Relaxed structures: CsAgCdTe2

Films of CsAgCdTe2 with (100) faces were cut to different thicknesses. Each has the bulk's composition, and bare surfaces. The in-plane lattice was held at the bulk's, and all atoms relaxed.

The (100) surface of CsAgCdTe2 (I-4m2), 4.6 Å film, relaxed in r2SCAN (VASP):
10
Lattice="15.9997 0 0 0 4.6372 0 0 0 15.2775" pbc="T T F"
Te 13.441 2.319 4.593
Cd 12.174 0 5.513
Cs 15.838 0 6.851
Ag 11.751 2.319 7.027
Te 2.795 2.319 7.201
Te 10.795 0 8.077
Ag 3.751 0 8.251
Cs 7.838 2.319 8.427
Cd 4.174 2.319 9.764
Te 5.441 0 10.684

The (100) surface of CsAgCdTe2 (I-4m2), 4.6 Å film, relaxed in PBEsol (VASP):
10
Lattice="15.5753 0 0 0 4.5551 0 0 0 15.2775" pbc="T T F"
Te 13.109 2.278 4.596
Cd 11.821 0 5.507
Cs 15.389 0 6.897
Ag 11.459 2.278 7.021
Te 2.736 2.278 7.171
Te 10.523 0 8.107
Ag 3.671 0 8.257
Cs 7.601 2.278 8.381
Cd 4.034 2.278 9.771
Te 5.321 0 10.681

The (100) surface of CsAgCdTe2 (I-4m2), 6.8 Å film, relaxed in r2SCAN (VASP):
15
Lattice="15.9997 0 0 0 4.6372 0 0 0 17.5551" pbc="T T F"
Te 13.334 2.319 6.107
Te 2.56 2.319 6.238
Cs 7.643 2.319 6.463
Ag 3.807 0 6.936
Cd 12.026 0 7.028
Cs 0.403 0 8.778
Te 5.978 0 8.778
Te 9.86 0 8.778
Cd 3.841 2.319 8.778
Ag 13.177 2.319 8.778
Cd 12.026 0 10.527
Ag 3.807 0 10.619
Cs 7.643 2.319 11.092
Te 2.56 2.319 11.317
Te 13.334 2.319 11.448

The (100) surface of CsAgCdTe2 (I-4m2), 6.8 Å film, relaxed in PBEsol (VASP):
15
Lattice="15.5753 0 0 0 4.5551 0 0 0 17.5551" pbc="T T F"
Te 13.018 2.278 6.127
Te 2.485 2.278 6.24
Cs 7.429 2.278 6.463
Ag 3.729 0 6.968
Cd 11.71 0 7.075
Cs 0.38 0 8.778
Te 5.875 0 8.778
Te 9.524 0 8.778
Cd 3.742 2.278 8.778
Ag 12.765 2.278 8.778
Cd 11.71 0 10.48
Ag 3.729 0 10.587
Cs 7.429 2.278 11.092
Te 2.485 2.278 11.315
Te 13.018 2.278 11.428

The (100) surface of CsAgCdTe2 (I-4m2), 6.8 Å film, relaxed in HSE06 (VASP):
15
Lattice="15.9749 0 0 0 4.6608 0 0 0 17.5551" pbc="T T F"
Te 13.258 2.33 6.102
Te 2.569 2.33 6.257
Cs 7.651 2.33 6.512
Ag 3.841 0 6.827
Cd 11.958 0 6.979
Cs 0.474 0 8.778
Te 5.944 0 8.778
Te 9.835 0 8.778
Cd 3.861 2.33 8.778
Ag 13.159 2.33 8.778
Cd 11.958 0 10.577
Ag 3.841 0 10.728
Cs 7.651 2.33 11.043
Te 2.569 2.33 11.299
Te 13.258 2.33 11.453

The (100) surface of CsAgCdTe2 (I-4m2), 9.1 Å film, relaxed in r2SCAN (VASP):
20
Lattice="15.9997 0 0 0 4.6372 0 0 0 19.8326" pbc="T T F"
Te 13.387 2.319 4.863
Cd 12.129 0 5.7
Cs 15.97 0 7.035
Te 3.096 2.319 7.157
Cs 7.137 2.319 7.274
Ag 11.988 2.319 7.582
Te 10.168 0 7.747
Ag 4.025 0 8.208
Te 14.014 2.319 9.608
Cd 12.083 0 9.877
Cd 4.084 2.319 9.956
Te 6.014 0 10.225
Ag 12.025 2.319 11.625
Te 2.168 2.319 12.085
Ag 3.989 0 12.251
Cs 15.136 0 12.559
Te 11.096 0 12.675
Cs 7.97 2.319 12.798
Cd 4.13 2.319 14.132
Te 5.387 0 14.97

The (100) surface of CsAgCdTe2 (I-4m2), 9.1 Å film, relaxed in PBEsol (VASP):
20
Lattice="15.5753 0 0 0 4.5551 0 0 0 19.8326" pbc="T T F"
Te 13.074 2.278 4.948
Cd 11.791 0 5.763
Cs 15.539 0 7.088
Te 3.008 2.278 7.182
Cs 6.916 2.278 7.291
Ag 11.657 2.278 7.647
Te 9.845 0 7.779
Ag 3.933 0 8.25
Te 13.702 2.278 9.609
Cd 11.775 0 9.853
Cd 3.987 2.278 9.979
Te 5.914 0 10.224
Ag 11.72 2.278 11.582
Te 2.057 2.278 12.054
Ag 3.869 0 12.186
Cs 14.704 0 12.542
Te 10.796 0 12.65
Cs 7.751 2.278 12.745
Cd 4.003 2.278 14.069
Te 5.286 0 14.885

The (100) surface of CsAgCdTe2 (I-4m2), 9.1 Å film, relaxed in HSE06 (VASP):
20
Lattice="15.9749 0 0 0 4.6608 0 0 0 19.8326" pbc="T T F"
Te 13.427 2.33 4.658
Cd 12.137 0 5.402
Cs 15.956 0 6.914
Ag 11.978 2.33 7.332
Te 3.047 2.33 7.363
Te 10.199 0 7.474
Cs 7.143 2.33 7.494
Ag 3.998 0 8.334
Te 13.933 2.33 9.44
Cd 12.019 0 9.687
Cd 4.032 2.33 10.146
Te 5.945 0 10.393
Ag 11.986 2.33 11.498
Cs 15.131 0 12.338
Te 2.212 2.33 12.359
Ag 3.991 0 12.501
Te 11.035 0 12.47
Cs 7.968 2.33 12.919
Cd 4.149 2.33 14.431
Te 5.439 0 15.175
